Relaxed surfaces of MgGaCo (Cmcm)

Miller indices refer to the conventional cell with roughly a = 5.0 Å, b = 8.6 Å, c = 8.2 Å. A slab's termination, or an adsorbate's site, needn't be the most stable one. Unless it was free, the lattice is the bulk crystal's, which may come from another functional.

A (001) slab (16 Co, 16 Ga and 16 Mg atoms, net moment 20.6 μB), relaxed in r2SCAN:
48
Lattice="4.9651 0 0 0.0011 8.6005 0 0 0 30.7212" pbc="T T F"
Mg 1.258 2.246 7.254
Ga 3.469 0.816 7.615
Mg 4.933 5.742 7.966
Ga 3.641 3.492 8.907
Ga 1.36 7.938 8.933
Co 1.145 3.645 9.342
Co 2.471 5.732 9.275
Co 3.767 7.792 9.309
Co 0.014 1.473 9.36
Mg 2.453 1.458 10.578
Mg 4.909 5.749 10.787
Ga 2.502 4.284 11.264
Ga 0.075 8.552 11.266
Mg 0.031 2.842 11.809
Mg 2.526 7.153 11.794
Co 1.209 0.77 13.318
Ga 3.605 0.789 13.271
Co 2.435 2.889 13.325
Ga 1.119 5.085 13.322
Co 3.678 5.051 13.329
Co 4.902 7.17 13.326
Mg 0.035 2.844 14.802
Mg 2.518 7.149 14.79
Ga 0.003 0 15.341
Ga 2.481 4.3 15.38
Mg 2.448 1.456 15.919
Mg 4.932 5.752 15.932
Co 0.048 1.411 17.397
Co 1.274 3.53 17.403
Co 2.548 5.731 17.395
Ga 1.365 7.815 17.399
Co 3.772 7.85 17.392
Ga 3.844 3.511 17.45
Mg 2.452 1.458 18.912
Mg 4.924 5.748 18.927
Ga 4.946 0.016 19.457
Ga 2.409 4.348 19.455
Mg 2.54 7.151 19.934
Mg 0.03 2.843 20.143
Co 1.338 0.655 21.379
Co 2.47 2.828 21.361
Co 3.683 5.109 21.412
Co 0.013 7.169 21.446
Ga 3.807 0.808 21.815
Ga 1.124 4.963 21.788
Mg 2.517 7.159 22.755
Ga 3.979 3.484 23.106
Mg 1.225 2.054 23.467

A (001) slab (8 Co, 8 Ga and 8 Mg atoms, net moment 10.7 μB), relaxed in r2SCAN with the first 10 atoms held:
24
Lattice="4.9651 0 0 2.482 4.3003 0 0 0 30.1641" pbc="T T F"
Mg 2.519 1.455 11.817
Co 4.911 1.415 13.31
Co 3.68 3.546 13.31
Ga 6.08 3.511 13.31
Mg 2.519 1.455 14.803
Ga 0 0 15.361
Mg 4.928 2.846 15.918
Ga 1.367 0.789 17.411
Co 3.767 0.754 17.411
Co 2.536 2.885 17.411
Ga 7.123 4.113 7.198
Mg 4.724 2.728 7.687
Ga 1.335 0.771 9.042
Co 3.723 0.726 9.282
Co 2.49 2.862 9.282
Mg 4.933 2.848 10.698
Ga 0.033 0.019 11.262
Mg 4.94 2.853 18.941
Ga 7.425 4.288 19.474
Mg 2.528 1.46 19.968
Co 4.975 1.44 21.443
Co 3.734 3.589 21.443
Ga 6.165 3.56 21.753
Mg 2.547 1.471 22.795

A (010) slab (12 Co, 12 Ga and 12 Mg atoms, net moment 16.3 μB), relaxed in r2SCAN:
36
Lattice="4.9657 0 0 0 8.2006 0 0 0 28.3622" pbc="T T F"
Ga 0 2.05 7.264
Mg 0 4.545 8.648
Mg 0 7.756 8.648
Co 1.191 2.05 9.323
Co 3.775 2.05 9.323
Ga 2.483 4.148 9.751
Ga 2.483 8.153 9.751
Co 1.23 6.15 10.477
Co 3.736 6.15 10.477
Mg 0 0.581 11.334
Mg 0 3.519 11.334
Ga 2.483 2.05 11.482
Ga 0 6.15 12.549
Mg 2.483 4.657 12.771
Mg 2.483 7.644 12.771
Co 1.268 2.05 13.556
Co 3.697 2.05 13.556
Ga 0 0 14.181
Ga 0 4.1 14.181
Co 1.268 6.15 14.807
Co 3.697 6.15 14.807
Mg 2.483 0.557 15.591
Mg 2.483 3.544 15.591
Ga 0 2.05 15.813
Ga 2.483 6.15 16.88
Mg 0 4.681 17.028
Mg 0 7.62 17.028
Co 1.23 2.05 17.885
Co 3.736 2.05 17.885
Ga 2.483 0.048 18.612
Ga 2.483 4.052 18.612
Co 1.191 6.15 19.039
Co 3.775 6.15 19.039
Mg 0 0.445 19.714
Mg 0 3.656 19.714
Ga 0 6.15 21.098

A (021) slab (24 Co, 24 Ga and 24 Mg atoms, net moment 33.9 μB), relaxed in r2SCAN:
72
Lattice="9.5866 0 0 -2.5722 9.5925 0 0 0 25.7442" pbc="T T F"
Ga 6.862 9.549 7.315
Ga 2.292 0.609 7.651
Mg 5.172 1.37 7.75
Ga 0.994 5.405 7.683
Mg 3.89 6.202 7.757
Mg 0.342 2.701 8.056
Mg -0.922 7.424 8.055
Co 7.74 0.795 8.765
Co 7.08 3.143 8.814
Ga 4.746 3.845 8.843
Co 6.427 5.617 8.815
Co 5.816 7.981 8.767
Ga 3.483 8.647 8.89
Co 3.009 2.087 9.395
Co 2.375 4.487 9.387
Co 1.73 6.897 9.389
Co 1.081 9.288 9.396
Mg 0.813 0.22 10.039
Mg -0.517 5.001 9.987
Mg 5.556 1.488 10.612
Ga 8.419 2.249 10.559
Mg 4.263 6.286 10.617
Ga 7.128 7.064 10.556
Ga 1.268 2.923 10.985
Ga -0.007 7.699 10.981
Ga 3.761 3.579 11.333
Mg 6.548 4.326 11.378
Ga 2.472 8.377 11.357
Mg 5.268 9.124 11.386
Mg 3.011 0.81 11.94
Mg 1.707 5.595 11.924
Co 0.167 1.288 12.514
Co -0.488 3.77 12.527
Co -1.11 6.093 12.527
Co -1.778 8.551 12.514
Ga 7.364 1.991 12.874
Ga 6.079 6.755 12.87
Co 5.634 0.195 13.23
Co 4.966 2.653 13.217
Co 4.345 4.976 13.217
Co 3.689 7.458 13.231
Mg 2.149 3.151 13.82
Mg 0.845 7.936 13.804
Ga 1.385 0.369 14.387
Mg 6.895 4.42 14.366
Ga 0.095 5.167 14.412
Mg 5.602 9.214 14.358
Ga 3.864 1.047 14.763
Ga 2.588 5.823 14.759
Mg -0.407 2.459 15.127
Mg -1.699 7.258 15.132
Ga 6.315 1.682 15.188
Ga 5.024 6.497 15.185
Mg 3.044 8.526 15.706
Mg 4.374 3.745 15.758
Co 0.848 6.658 16.349
Co 0.203 9.05 16.348
Co 2.127 1.849 16.356
Co 1.481 4.259 16.357
Ga 0.374 0.099 16.855
Co 7.016 3.129 16.93
Ga -0.89 4.901 16.901
Co 6.363 5.603 16.93
Co 7.627 0.765 16.977
Co 5.703 7.951 16.979
Mg 4.779 1.322 17.689
Mg 3.514 6.045 17.688
Mg -0.034 2.544 17.987
Mg -1.316 7.376 17.994
Ga 2.862 3.341 18.061
Ga 1.565 8.137 18.093
Ga 4.009 8.789 18.429

A (011) slab (16 Co, 16 Ga and 16 Mg atoms, net moment 21.8 μB), relaxed in r2SCAN:
48
Lattice="4.9657 0 0 0 11.8828 0 0 0 25.9479" pbc="T T F"
Mg 0 11.427 7.369
Co 1.27 1.994 7.792
Co 3.696 1.994 7.792
Mg 2.483 4.63 7.942
Ga 0 8.723 8.181
Ga 2.483 0.025 8.323
Ga 0 6.285 8.48
Ga 0 3.771 8.776
Mg 2.483 7.639 9.088
Co 1.242 10.177 9.602
Co 3.724 10.177 9.602
Mg 0 0.892 9.959
Mg 2.483 2.747 10.172
Co 1.265 5.325 10.436
Co 3.7 5.325 10.436
Ga 2.483 0.007 11.027
Mg 0 7.904 10.953
Ga 0 3.445 11.428
Ga 2.483 9.322 11.562
Ga 2.483 6.763 11.923
Mg 0 10.686 12.054
Co 1.256 1.511 12.486
Co 3.71 1.511 12.486
Mg 2.483 4.028 12.832
Mg 0 5.871 13.115
Co 1.227 8.388 13.462
Co 3.739 8.388 13.462
Mg 2.483 11.096 13.894
Ga 0 3.136 14.025
Ga 0 0.577 14.386
Ga 2.483 6.454 14.52
Ga 0 9.892 14.921
Mg 2.483 1.996 14.995
Co 1.218 4.574 15.512
Co 3.748 4.574 15.512
Mg 0 7.153 15.776
Mg 2.483 9.007 15.988
Co 1.241 11.605 16.346
Co 3.724 11.605 16.346
Mg 0 2.26 16.86
Ga 2.483 6.128 17.171
Ga 2.483 3.614 17.468
Ga 0 9.875 17.625
Ga 2.483 1.176 17.767
Mg 0 5.269 18.006
Co 1.213 7.906 18.156
Co 3.752 7.906 18.156
Mg 2.483 10.355 18.579
